Relaxed surfaces of MnSbReO7 (P-3)

Miller indices refer to the conventional cell with roughly a = 5.3 Å, c = 11.6 Å. A slab's termination, or an adsorbate's site, needn't be the most stable one. Unless it was free, the lattice is the bulk crystal's, which may come from another functional.

A (0001) slab (4 Mn, 28 O, 4 Re and 4 Sb atoms), relaxed in r2SCAN+rVV10+U:
40
Lattice="5.2384 0 0 -0.0001 9.0721 0 0 0 26.3335" pbc="T T F"
O 2.618 1.513 7.292
O 5.237 6.049 7.292
Re 2.617 1.511 8.983
Re 5.236 6.047 8.983
O 1.663 0.176 9.571
O 4.249 1.352 9.573
O 1.938 3.004 9.574
O 4.283 4.712 9.571
O 1.63 5.888 9.573
O 4.557 7.54 9.574
Mn 2.617 4.535 10.881
Mn 5.236 9.071 10.881
O 3.347 0.007 12.092
O 0.948 1.628 12.092
O 3.553 2.896 12.092
O 0.728 4.543 12.092
O 3.567 6.164 12.092
O 0.933 7.432 12.092
Sb 5.235 3.023 13.144
Sb 2.616 7.559 13.144
Sb 2.616 1.511 13.189
Sb 5.235 6.047 13.189
O 4.299 1.637 14.241
O 1.665 2.905 14.241
O 4.504 4.526 14.242
O 1.68 6.173 14.241
O 4.284 7.441 14.241
O 1.885 9.062 14.242
Mn 2.615 4.535 15.453
Mn 5.234 9.071 15.452
O 0.675 1.529 16.759
O 3.602 3.181 16.76
O 0.95 4.357 16.763
O 3.295 6.065 16.76
O 0.983 7.717 16.76
O 3.569 8.893 16.762
Re 5.235 3.022 17.35
Re 2.615 7.558 17.35
O 5.234 3.02 19.042
O 2.615 7.556 19.042

A (0001) slab (8 Mn, 56 O, 8 Re and 8 Sb atoms), relaxed in r2SCAN+rVV10+U with the first 44 atoms held:
80
Lattice="5.2384 0 0 -0.0001 9.0721 0 0 0 38.129" pbc="T T F"
Sb 5.235 3.023 13.148
Sb 2.616 7.559 13.148
Sb 2.616 1.51 13.185
Sb 5.235 6.047 13.185
O 4.297 1.637 14.242
O 1.667 2.903 14.242
O 4.505 4.528 14.242
O 1.677 6.173 14.242
O 4.286 7.439 14.242
O 1.886 9.064 14.242
Mn 2.615 4.535 15.447
Mn 5.234 9.071 15.447
O 0.642 1.526 16.766
O 3.616 3.212 16.766
O 0.97 4.33 16.768
O 3.261 6.062 16.766
O 0.997 7.748 16.766
O 3.589 8.866 16.768
Re 5.235 3.022 17.371
Re 2.615 7.558 17.371
O 2.614 1.511 19.056
O 5.234 3.021 19.073
O 5.234 6.047 19.056
O 2.615 7.557 19.073
Re 2.614 1.51 20.758
Re 5.233 6.046 20.758
O 1.64 0.202 21.361
O 4.232 1.32 21.363
O 1.968 3.006 21.363
O 4.26 4.738 21.361
O 1.613 5.856 21.363
O 4.587 7.542 21.363
Mn 2.614 4.533 22.682
Mn 5.233 9.069 22.682
O 3.343 0.003 23.887
O 0.943 1.629 23.887
O 3.552 2.895 23.887
O 0.724 4.539 23.887
O 3.563 6.165 23.887
O 0.932 7.431 23.887
Sb 5.232 3.021 24.944
Sb 2.613 7.557 24.944
Sb 2.613 1.509 24.981
Sb 5.232 6.045 24.981
O 2.617 1.513 7.289
O 5.236 6.049 7.289
Re 2.617 1.511 8.98
Re 5.236 6.047 8.98
O 1.663 0.176 9.569
O 4.249 1.352 9.571
O 1.938 3.003 9.572
O 4.282 4.712 9.569
O 1.629 5.888 9.571
O 4.557 7.539 9.572
Mn 2.617 4.534 10.879
Mn 5.236 9.07 10.879
O 3.347 0.005 12.091
O 0.947 1.629 12.092
O 3.554 2.897 12.092
O 0.728 4.542 12.091
O 3.566 6.165 12.092
O 0.934 7.433 12.092
O 4.295 1.634 26.037
O 1.663 2.903 26.037
O 4.501 4.526 26.038
O 1.675 6.171 26.037
O 4.283 7.439 26.037
O 1.882 9.062 26.038
Mn 2.612 4.533 27.25
Mn 5.231 9.069 27.25
O 0.672 1.528 28.557
O 3.6 3.18 28.558
O 0.947 4.355 28.56
O 3.291 6.064 28.557
O 0.981 7.716 28.558
O 3.566 8.891 28.56
Re 5.232 3.02 29.149
Re 2.612 7.557 29.149
O 5.231 3.019 30.84
O 2.612 7.555 30.84
